Relaxed structures from a DFT study of SiMe3Cl adsorbed on bare β-Si3N4(0001)

They can include metastable forms and reference structures, such as a clean host or a free molecule. Learned potentials proposed many of the starting structures, and made any amorphous part.

A slab (C3ClH27N60Si46), relaxed in r2SCAN+rVV10 with the first 60 atoms held:
137
Lattice="13.1581 0 0 -6.5791 11.3953 0 0 0 28" pbc="T T F"
H 10.907 0.976 5
H 6.859 1.361 5
H 1.971 1.461 5
H 4.328 4.775 5
H 0.28 5.159 5
H 8.55 5.26 5
H -2.251 8.573 5
H 6.859 8.957 5
H 1.971 9.058 5
H 4.546 1.866 5.36
H -0.657 2.727 5.36
H 9.268 3.005 5.359
H -2.033 5.664 5.36
H 5.922 6.525 5.36
H 2.689 6.803 5.359
H 4.546 9.463 5.36
H -0.657 10.323 5.36
H -3.89 10.602 5.359
N 8.772 0 6.197
Si 10.487 0.212 6.197
Si 7.731 1.379 6.197
Si 1.52 2.207 6.197
N -0.203 2.392 6.197
N 4.609 2.426 6.197
N 8.752 2.779 6.197
N 2.193 3.798 6.197
Si 3.908 4.011 6.197
Si 1.152 5.177 6.197
Si 8.099 6.006 6.197
N -1.97 6.225 6.197
N 6.376 6.191 6.197
N 2.173 6.577 6.197
N -4.386 7.597 6.197
Si -2.672 7.809 6.197
Si 7.731 8.975 6.197
Si 1.52 9.804 6.197
N -0.203 9.989 6.197
N 4.609 10.023 6.197
N -4.406 10.375 6.197
N 4.386 0 7.649
N 10.985 1.02 7.649
N 1.97 1.372 7.649
N 6.782 1.406 7.649
Si 5.059 1.591 7.649
Si -1.152 2.42 7.649
Si 9.251 3.586 7.649
N -2.193 3.799 7.649
N 4.406 4.818 7.649
N 0.203 5.205 7.649
N 8.549 5.171 7.649
Si -1.52 5.389 7.649
Si 5.427 6.218 7.649
Si 2.672 7.384 7.649
N 4.386 7.597 7.649
N -2.173 8.617 7.649
N 1.97 8.969 7.649
N 6.782 9.003 7.649
Si 5.059 9.188 7.649
Si -1.152 10.017 7.649
Si -3.908 11.183 7.649
N 8.763 0.002 9.119
Si 10.492 0.187 9.068
Si 7.734 1.411 9.106
Si 1.486 2.207 9.072
N -0.232 2.36 9.112
N 4.649 2.416 9.112
N 8.737 2.821 9.109
N 2.192 3.798 9.121
Si 3.922 3.982 9.07
Si 1.169 5.206 9.071
Si 8.069 6.002 9.076
N -1.924 6.219 9.113
N 6.345 6.154 9.115
N 2.161 6.62 9.114
N -4.386 7.596 9.118
Si -2.657 7.783 9.071
Si 7.747 9.001 9.071
Si 1.486 9.808 9.07
N -0.238 9.955 9.116
N 4.651 10.015 9.111
N -4.424 10.42 9.115
N 10.907 1.029 10.533
N 4.312 4.834 10.541
N 0.237 5.138 10.545
N 8.607 5.235 10.548
N -2.259 8.622 10.55
N 6.817 8.917 10.543
N 2.016 9.036 10.54
N 2.003 1.44 10.55
N 6.807 1.354 10.589
Si 5.075 1.576 10.633
Si -1.177 2.402 10.629
Si 9.263 3.595 10.624
N -2.181 3.802 10.576
Si -1.497 5.377 10.63
Si 5.401 6.208 10.633
Si 2.671 7.418 10.634
N 4.386 7.601 10.591
Si 5.084 9.181 10.635
Si -1.176 10.004 10.639
Si -3.916 11.211 10.638
N -2.201 11.392 10.59
Si 1.315 2.366 11.792
Si 3.839 3.782 11.779
Si 1.368 5.283 11.793
Si 7.908 6.143 11.795
Si -2.714 7.562 11.789
Si -5.202 9.059 11.788
Si 1.335 9.97 11.781
Si 3.857 11.363 11.766
Si 7.863 1.493 11.943
N -0.265 2.381 12.049
N 4.572 2.386 12.024
N 8.784 2.818 12.01
N -1.942 6.182 12.046
N 6.325 6.157 12.038
N 2.188 6.633 12.046
N -0.246 9.974 12.04
N 4.662 10.004 12.037
N -4.399 10.419 12.044
N 2.202 11.391 12.23
N 2.168 3.812 12.264
N 8.767 7.59 12.261
H 9.192 4.755 13.716
Cl 6.849 1.613 13.942
H 10.592 2.247 13.929
H 7.404 4.79 13.961
C 8.374 4.58 14.422
H 9.944 0.855 14.846
C 10.056 1.94 14.828
Si 8.426 2.804 14.966
H 8.486 5.246 15.283
H 10.66 2.218 15.698
C 7.705 2.631 16.673
H 6.702 3.058 16.73
H 7.652 1.587 16.986
H 8.336 3.165 17.388

A slab (C3ClH27N60Si46), relaxed in r2SCAN+rVV10 with the first 60 atoms held:
137
Lattice="13.1581 0 0 -6.5791 11.3953 0 0 0 28" pbc="T T F"
H 10.907 0.976 5
H 6.859 1.361 5
H 1.971 1.461 5
H 4.328 4.775 5
H 0.28 5.159 5
H 8.55 5.26 5
H -2.251 8.573 5
H 6.859 8.957 5
H 1.971 9.058 5
H 4.546 1.866 5.36
H -0.657 2.727 5.36
H 9.268 3.005 5.359
H -2.033 5.664 5.36
H 5.922 6.525 5.36
H 2.689 6.803 5.359
H 4.546 9.463 5.36
H -0.657 10.323 5.36
H -3.89 10.602 5.359
N 8.772 0 6.197
Si 10.487 0.212 6.197
Si 7.731 1.379 6.197
Si 1.52 2.207 6.197
N -0.203 2.392 6.197
N 4.609 2.426 6.197
N 8.752 2.779 6.197
N 2.193 3.798 6.197
Si 3.908 4.011 6.197
Si 1.152 5.177 6.197
Si 8.099 6.006 6.197
N -1.97 6.225 6.197
N 6.376 6.191 6.197
N 2.173 6.577 6.197
N -4.386 7.597 6.197
Si -2.672 7.809 6.197
Si 7.731 8.975 6.197
Si 1.52 9.804 6.197
N -0.203 9.989 6.197
N 4.609 10.023 6.197
N -4.406 10.375 6.197
N 4.386 0 7.649
N 10.985 1.02 7.649
N 1.97 1.372 7.649
N 6.782 1.406 7.649
Si 5.059 1.591 7.649
Si -1.152 2.42 7.649
Si 9.251 3.586 7.649
N -2.193 3.799 7.649
N 4.406 4.818 7.649
N 0.203 5.205 7.649
N 8.549 5.171 7.649
Si -1.52 5.389 7.649
Si 5.427 6.218 7.649
Si 2.672 7.384 7.649
N 4.386 7.597 7.649
N -2.173 8.617 7.649
N 1.97 8.969 7.649
N 6.782 9.003 7.649
Si 5.059 9.188 7.649
Si -1.152 10.017 7.649
Si -3.908 11.183 7.649
N 8.79 0.009 9.127
Si 10.527 0.193 9.11
Si 7.754 1.397 9.063
Si 1.496 2.191 9.117
N -0.231 2.372 9.138
N 4.645 2.416 9.108
N 8.752 2.813 9.112
N 2.196 3.783 9.116
Si 3.918 3.983 9.066
Si 1.173 5.187 9.064
Si 8.064 5.999 9.074
N -1.932 6.212 9.107
N 6.347 6.152 9.111
N 2.153 6.609 9.104
N 8.769 7.588 9.125
Si -2.662 7.783 9.065
Si 7.74 8.999 9.073
Si 1.496 9.814 9.068
N -0.23 9.969 9.109
N 4.653 10.014 9.112
N -4.428 10.416 9.104
N 6.808 1.325 10.522
N 4.315 4.841 10.523
N 0.24 5.105 10.534
N 8.586 5.206 10.55
N -2.268 8.639 10.518
N 6.787 8.89 10.526
N 2.011 9.028 10.526
N 4.376 0.015 10.589
N 10.959 1.02 10.6
N 1.932 1.403 10.611
Si 5.079 1.589 10.627
Si -1.163 2.427 10.629
Si 9.252 3.59 10.627
N -2.186 3.81 10.645
Si -1.48 5.405 10.624
Si 5.392 6.209 10.62
Si 2.659 7.409 10.624
N 4.37 7.586 10.571
Si 5.051 9.168 10.635
Si -1.186 10.011 10.626
Si -3.917 11.19 10.63
Si 7.937 1.402 11.768
Si 3.889 3.798 11.782
Si 1.413 5.262 11.75
Si 7.887 6.12 11.793
Si -2.728 7.599 11.77
Si 7.917 8.989 11.776
Si 1.309 9.928 11.772
Si 10.498 0.017 11.956
N 4.702 2.442 12.017
N 8.789 2.747 12.021
N 6.307 6.159 12.037
N -1.896 6.256 12.002
N 2.154 6.651 12.034
N -0.271 9.948 12.032
N 4.662 9.981 12.029
N -4.328 10.274 11.974
Si 1.504 2.209 12.079
N -0.204 2.476 12.135
N 2.221 3.829 12.225
N 2.161 11.348 12.23
N 8.758 7.541 12.261
H 10.308 1.77 12.905
H 10.332 4.38 13.306
H 11.786 0.488 13.356
C 10.986 1.202 13.608
Cl 2.22 1.214 13.697
Si -1.003 2.708 13.716
C -2.086 4.165 14.065
H -1.52 5.077 14.254
H 10.419 0.874 14.473
H 10.556 3.888 14.992
H 0.903 3.235 15.245
C 0.026 2.586 15.264
H 0.36 1.583 15.511
H -0.631 2.946 16.061

A slab (C3ClH27N60Si46), relaxed in r2SCAN+rVV10 with the first 60 atoms held:
137
Lattice="13.1581 0 0 -6.5791 11.3953 0 0 0 28" pbc="T T F"
H 10.907 0.976 5
H 6.859 1.361 5
H 1.971 1.461 5
H 4.328 4.775 5
H 0.28 5.159 5
H 8.55 5.26 5
H -2.251 8.573 5
H 6.859 8.957 5
H 1.971 9.058 5
H 4.546 1.866 5.36
H -0.657 2.727 5.36
H 9.268 3.005 5.359
H -2.033 5.664 5.36
H 5.922 6.525 5.36
H 2.689 6.803 5.359
H 4.546 9.463 5.36
H -0.657 10.323 5.36
H -3.89 10.602 5.359
N 8.772 0 6.197
Si 10.487 0.212 6.197
Si 7.731 1.379 6.197
Si 1.52 2.207 6.197
N -0.203 2.392 6.197
N 4.609 2.426 6.197
N 8.752 2.779 6.197
N 2.193 3.798 6.197
Si 3.908 4.011 6.197
Si 1.152 5.177 6.197
Si 8.099 6.006 6.197
N -1.97 6.225 6.197
N 6.376 6.191 6.197
N 2.173 6.577 6.197
N -4.386 7.597 6.197
Si -2.672 7.809 6.197
Si 7.731 8.975 6.197
Si 1.52 9.804 6.197
N -0.203 9.989 6.197
N 4.609 10.023 6.197
N -4.406 10.375 6.197
N 4.386 0 7.649
N 10.985 1.02 7.649
N 1.97 1.372 7.649
N 6.782 1.406 7.649
Si 5.059 1.591 7.649
Si -1.152 2.42 7.649
Si 9.251 3.586 7.649
N -2.193 3.799 7.649
N 4.406 4.818 7.649
N 0.203 5.205 7.649
N 8.549 5.171 7.649
Si -1.52 5.389 7.649
Si 5.427 6.218 7.649
Si 2.672 7.384 7.649
N 4.386 7.597 7.649
N -2.173 8.617 7.649
N 1.97 8.969 7.649
N 6.782 9.003 7.649
Si 5.059 9.188 7.649
Si -1.152 10.017 7.649
Si -3.908 11.183 7.649
N 8.77 0.003 9.119
Si 10.503 0.191 9.075
Si 7.745 1.407 9.072
Si 1.487 2.192 9.111
N -0.233 2.357 9.113
N 4.656 2.414 9.118
N 8.735 2.821 9.113
N 2.197 3.789 9.118
Si 3.919 3.98 9.066
Si 1.17 5.193 9.069
Si 8.067 6.005 9.072
N -1.928 6.214 9.113
N 6.347 6.159 9.113
N 2.159 6.617 9.111
N -4.383 7.596 9.123
Si -2.652 7.779 9.072
Si 7.748 8.997 9.066
Si 1.49 9.807 9.071
N -0.234 9.954 9.115
N 4.653 10.015 9.114
N -4.415 10.409 9.108
N 10.897 1.041 10.541
N 4.332 4.825 10.534
N 0.233 5.126 10.532
N 8.598 5.231 10.542
N 6.809 8.907 10.533
N 2.026 9.042 10.543
N 6.816 1.333 10.553
N 2.006 1.419 10.584
Si 5.08 1.578 10.635
Si -1.15 2.415 10.649
Si 9.259 3.609 10.632
N -2.192 3.798 10.584
Si -1.491 5.369 10.632
Si 5.403 6.206 10.633
Si 2.663 7.407 10.636
N 4.381 7.596 10.594
N -2.248 8.616 10.551
Si 5.077 9.173 10.633
Si -1.169 9.996 10.636
Si -3.912 11.203 10.619
N -2.191 11.39 10.61
Si 7.974 1.469 11.785
Si 3.838 3.789 11.771
Si 1.378 5.254 11.771
Si 7.906 6.127 11.796
Si -2.704 7.55 11.79
Si -5.203 9.01 11.768
Si 1.346 9.962 11.789
Si 3.896 11.382 11.793
Si 1.363 2.223 11.988
N -0.249 2.34 12.041
N 4.622 2.405 12.042
N 8.76 2.837 12.044
N -1.927 6.177 12.045
N 6.326 6.172 12.042
N 2.157 6.63 12.033
N -0.236 9.986 12.042
N 4.661 9.997 12.041
N -4.368 10.351 12.008
N 2.183 3.811 12.231
N 8.789 0.004 12.26
N 8.774 7.562 12.264
H 3.063 1.578 13.1
H 1.587 0.424 13.445
C 2.126 1.347 13.674
H -1.823 10.726 13.811
H 1.61 2.145 14.212
H -3.15 9.775 14.494
C -2.447 10.583 14.698
H 4.981 2.39 14.81
Si 3.232 0.727 15.147
H -1.803 10.286 15.53
C 4.31 2.144 15.637
H 3.723 3.03 15.885
H 4.912 1.883 16.509
Cl 1.885 0.328 16.656

A slab (C3ClH27N60Si46), relaxed in r2SCAN+rVV10 with the first 60 atoms held:
137
Lattice="13.1581 0 0 -6.5791 11.3953 0 0 0 28" pbc="T T F"
H 10.907 0.976 5
H 6.859 1.361 5
H 1.971 1.461 5
H 4.328 4.775 5
H 0.28 5.159 5
H 8.55 5.26 5
H -2.251 8.573 5
H 6.859 8.957 5
H 1.971 9.058 5
H 4.546 1.866 5.36
H -0.657 2.727 5.36
H 9.268 3.005 5.359
H -2.033 5.664 5.36
H 5.922 6.525 5.36
H 2.689 6.803 5.359
H 4.546 9.463 5.36
H -0.657 10.323 5.36
H -3.89 10.602 5.359
N 8.772 0 6.197
Si 10.487 0.212 6.197
Si 7.731 1.379 6.197
Si 1.52 2.207 6.197
N -0.203 2.392 6.197
N 4.609 2.426 6.197
N 8.752 2.779 6.197
N 2.193 3.798 6.197
Si 3.908 4.011 6.197
Si 1.152 5.177 6.197
Si 8.099 6.006 6.197
N -1.97 6.225 6.197
N 6.376 6.191 6.197
N 2.173 6.577 6.197
N -4.386 7.597 6.197
Si -2.672 7.809 6.197
Si 7.731 8.975 6.197
Si 1.52 9.804 6.197
N -0.203 9.989 6.197
N 4.609 10.023 6.197
N -4.406 10.375 6.197
N 4.386 0 7.649
N 10.985 1.02 7.649
N 1.97 1.372 7.649
N 6.782 1.406 7.649
Si 5.059 1.591 7.649
Si -1.152 2.42 7.649
Si 9.251 3.586 7.649
N -2.193 3.799 7.649
N 4.406 4.818 7.649
N 0.203 5.205 7.649
N 8.549 5.171 7.649
Si -1.52 5.389 7.649
Si 5.427 6.218 7.649
Si 2.672 7.384 7.649
N 4.386 7.597 7.649
N -2.173 8.617 7.649
N 1.97 8.969 7.649
N 6.782 9.003 7.649
Si 5.059 9.188 7.649
Si -1.152 10.017 7.649
Si -3.908 11.183 7.649
N 8.77 0 9.116
Si 10.5 0.188 9.069
Si 7.746 1.406 9.072
Si 1.49 2.193 9.109
N -0.232 2.354 9.115
N 4.656 2.416 9.114
N 8.737 2.821 9.113
N 2.196 3.79 9.116
Si 3.92 3.981 9.069
Si 1.171 5.193 9.068
Si 8.065 6.005 9.072
N -1.93 6.212 9.113
N 6.344 6.158 9.115
N 2.157 6.618 9.112
N -4.386 7.596 9.123
Si -2.654 7.779 9.071
Si 7.747 9.003 9.069
Si 1.487 9.806 9.07
N -0.235 9.951 9.116
N 4.654 10.016 9.114
N -4.418 10.415 9.11
N 10.889 1.04 10.536
N 6.817 1.329 10.547
N 4.319 4.832 10.537
N 0.233 5.123 10.533
N 8.595 5.229 10.543
N -2.25 8.613 10.548
N 6.81 8.914 10.54
N 2.024 9.045 10.544
N 2.007 1.423 10.591
Si 5.08 1.581 10.637
Si -1.157 2.41 10.642
Si 9.257 3.608 10.633
N -2.192 3.796 10.589
Si -1.492 5.37 10.632
Si 5.398 6.204 10.634
Si 2.662 7.411 10.636
N 4.38 7.599 10.596
Si 5.079 9.174 10.632
Si -1.176 9.998 10.638
Si -3.905 11.204 10.631
N -2.188 11.393 10.592
Si 7.957 1.471 11.79
Si 3.846 3.775 11.775
Si 1.382 5.26 11.768
Si 7.903 6.131 11.794
Si -2.703 7.552 11.789
Si -5.191 9.018 11.77
Si 1.327 9.957 11.789
Si 3.864 11.377 11.773
N -0.255 2.327 12.041
Si 1.357 2.252 11.962
N 4.646 2.411 12.034
N 8.767 2.828 12.046
N -1.925 6.179 12.046
N 6.324 6.177 12.043
N 2.156 6.637 12.036
N -0.252 9.972 12.047
N 4.646 10.004 12.037
N -4.353 10.353 12.014
N 2.181 3.811 12.223
N 8.77 0.002 12.261
N 8.776 7.561 12.265
H 6.166 10.382 13.816
Cl 2.188 1.362 13.886
H -1.057 2.166 14.246
H -5.558 9.76 14.684
C 6.714 10.394 14.762
Si 0.624 0.701 15.277
C -0.711 1.971 15.264
H 6.058 9.966 15.526
H -0.362 2.915 15.688
H 11.609 1.615 15.87
H 2.491 0.022 16.75
C 1.635 0.693 16.832
H 1.999 1.69 17.081
H 1.013 0.343 17.661

A slab (C3ClH27N60Si46), relaxed in r2SCAN+rVV10 with the first 60 atoms held:
137
Lattice="13.1581 0 0 -6.5791 11.3953 0 0 0 28" pbc="T T F"
H 10.907 0.976 5
H 6.859 1.361 5
H 1.971 1.461 5
H 4.328 4.775 5
H 0.28 5.159 5
H 8.55 5.26 5
H -2.251 8.573 5
H 6.859 8.957 5
H 1.971 9.058 5
H 4.546 1.866 5.36
H -0.657 2.727 5.36
H 9.268 3.005 5.359
H -2.033 5.664 5.36
H 5.922 6.525 5.36
H 2.689 6.803 5.359
H 4.546 9.463 5.36
H -0.657 10.323 5.36
H -3.89 10.602 5.359
N 8.772 0 6.197
Si 10.487 0.212 6.197
Si 7.731 1.379 6.197
Si 1.52 2.207 6.197
N -0.203 2.392 6.197
N 4.609 2.426 6.197
N 8.752 2.779 6.197
N 2.193 3.798 6.197
Si 3.908 4.011 6.197
Si 1.152 5.177 6.197
Si 8.099 6.006 6.197
N -1.97 6.225 6.197
N 6.376 6.191 6.197
N 2.173 6.577 6.197
N -4.386 7.597 6.197
Si -2.672 7.809 6.197
Si 7.731 8.975 6.197
Si 1.52 9.804 6.197
N -0.203 9.989 6.197
N 4.609 10.023 6.197
N -4.406 10.375 6.197
N 4.386 0 7.649
N 10.985 1.02 7.649
N 1.97 1.372 7.649
N 6.782 1.406 7.649
Si 5.059 1.591 7.649
Si -1.152 2.42 7.649
Si 9.251 3.586 7.649
N -2.193 3.799 7.649
N 4.406 4.818 7.649
N 0.203 5.205 7.649
N 8.549 5.171 7.649
Si -1.52 5.389 7.649
Si 5.427 6.218 7.649
Si 2.672 7.384 7.649
N 4.386 7.597 7.649
N -2.173 8.617 7.649
N 1.97 8.969 7.649
N 6.782 9.003 7.649
Si 5.059 9.188 7.649
Si -1.152 10.017 7.649
Si -3.908 11.183 7.649
N 8.758 0.008 9.115
Si 10.485 0.192 9.066
Si 7.728 1.41 9.119
Si 1.49 2.204 9.069
N -0.235 2.368 9.111
N 4.651 2.417 9.104
N 8.755 2.811 9.136
N 2.185 3.797 9.123
Si 3.924 3.986 9.073
Si 1.176 5.205 9.065
Si 8.058 5.971 9.141
N -1.938 6.215 9.112
N 6.345 6.158 9.108
N 2.15 6.62 9.108
N 8.771 7.576 9.135
Si -2.68 7.786 9.053
Si 7.745 8.987 9.071
Si 1.493 9.812 9.065
N -0.23 9.958 9.107
N 4.643 10.027 9.101
N -4.408 10.4 9.105
N 10.886 1.04 10.538
N 2.027 1.424 10.524
N 4.296 4.872 10.515
N 0.226 5.158 10.546
N -2.232 8.607 10.518
N 6.797 8.934 10.52
N 2.03 9.04 10.523
N 6.824 1.413 10.608
Si 5.069 1.585 10.628
Si -1.154 2.374 10.633
Si 9.244 3.602 10.634
N 8.565 5.196 10.625
Si -1.491 5.358 10.559
Si 5.414 6.238 10.631
Si 2.676 7.425 10.618
N 4.374 7.617 10.559
Si 5.074 9.185 10.62
Si -1.153 9.998 10.629
Si -3.899 11.195 10.626
N -2.179 11.382 10.59
N -2.184 3.796 10.66
Si 1.381 2.366 11.774
Si 3.858 3.852 11.783
Si 1.381 5.299 11.787
Si -2.857 7.686 11.758
Si 7.906 9.054 11.784
Si 1.344 9.932 11.784
Si 3.844 11.344 11.756
N -0.201 2.338 12.008
N 4.473 2.397 11.968
N 6.282 6.149 12.021
N -1.966 6.291 11.979
N 2.168 6.665 12.037
N -0.238 9.883 12.023
N 4.675 10.004 12.03
N -4.39 10.389 12.016
Si 7.74 1.408 12.082
N 8.812 2.748 12.114
Si 7.893 5.931 12.124
N 2.199 11.361 12.221
N 2.172 3.841 12.258
N 8.704 7.609 12.255
H -2.256 5.686 12.742
H -1.361 4.034 13.181
Cl 6.529 1.281 13.702
Si 9.31 3.475 13.68
C 8.451 5.121 13.702
C -2.011 3.706 13.983
H 7.488 4.955 14.202
H -1.579 2.759 14.312
H 8.989 5.84 14.328
H -1.941 4.399 14.83
H 9.114 1.423 15.122
C 8.892 2.489 15.214
H 7.864 2.589 15.548
H 9.548 2.888 15.993
